Relaxed point defects in Hg2Sn2ScIn3S12 (Imm2)

Each is one defect in a periodic cell, named by the atoms that it adds and removes. Nearby atoms may have rearranged, and its site needn't be the most stable one. Unless it was free, the lattice is the bulk crystal's, which may come from another functional.

One interstitial Ag atom (AgHg8In12S48Sc4Sn8), relaxed in r2SCAN+rVV10 with the lattice free:
81
Lattice="-7.6629 -7.6349 0 7.6703 -7.6423 0 -11.5055 11.4635 16.1526" pbc="T T T"
Sn 0.007 -13.361 0
S -5.895 -7.633 -0.002
S -1.771 -7.636 0.017
S 1.781 -7.638 0.017
S 5.905 -7.642 -0.002
Sn 0.003 -1.913 0
Hg -3.827 -11.455 1.521
Hg -3.83 -3.816 1.516
S 0.004 -9.5 2.496
S -7.662 -5.772 2.518
S 0.006 -5.774 2.496
S 0.001 -1.861 2.518
S -3.829 -9.327 2.745
In -5.858 -7.633 2.683
In -1.795 -7.635 2.684
In 1.804 -7.639 2.684
S 3.839 -5.947 2.745
In -1.803 0 2.683
S -3.829 -5.939 2.75
S -3.832 -1.694 2.75
In -3.828 -9.656 5.334
S -5.536 -7.635 5.266
S -2.119 -7.636 5.264
In -3.83 -5.608 5.338
In -3.831 -2.024 5.338
S -5.542 0.003 5.264
S -2.125 0.003 5.266
In -3.833 2.024 5.334
S -9.634 -3.812 5.475
S -5.696 -3.816 5.505
S -1.965 -3.816 5.505
S 1.973 -3.821 5.475
Hg -7.662 -7.634 6.509
Hg -7.666 0.005 6.513
S -3.83 -5.594 7.994
Sn -9.583 -3.813 8.005
Sn -5.748 -3.816 8.047
Sn -1.913 -3.816 8.047
S -11.497 -2.04 8.004
S -3.831 -2.038 7.994
S -3.834 2.05 8.004
Sn -5.749 3.823 8.005
S -7.671 -5.59 8.122
S -7.669 -2.039 8.123
S 0.01 -2.043 8.122
S -7.662 2.049 8.123
Hg -11.499 0.033 9.601
Hg -3.832 -0.023 9.601
S -9.431 -3.815 10.585
S -5.84 -3.814 10.587
S -9.491 3.824 10.587
S -5.901 3.825 10.585
Sc -7.616 -5.637 10.737
Sc -7.618 -1.992 10.738
Sc -7.714 2.002 10.738
Sc -7.715 5.647 10.737
S -13.644 -0.011 10.807
S -9.354 -0.015 10.807
S -5.977 0.026 10.807
S -1.687 0.021 10.807
Ag -11.497 -3.812 12.034
S -7.692 -1.713 13.298
S -15.358 1.727 13.298
S -7.639 1.723 13.298
S -7.643 5.925 13.298
In -5.668 -0.052 13.4
In -13.335 0.064 13.4
In -9.663 0.062 13.4
In -9.666 7.589 13.4
S -11.499 -1.792 13.578
S -3.832 1.802 13.578
S -11.499 1.882 13.58
S -11.502 5.771 13.58
Hg -15.307 3.828 14.611
Hg -7.695 3.825 14.611
S -13.279 0.002 16.06
S -9.72 0.002 16.059
Sn -11.501 1.911 16.12
Sn -11.501 5.742 16.12
S -13.282 7.65 16.059
S -9.723 7.65 16.06
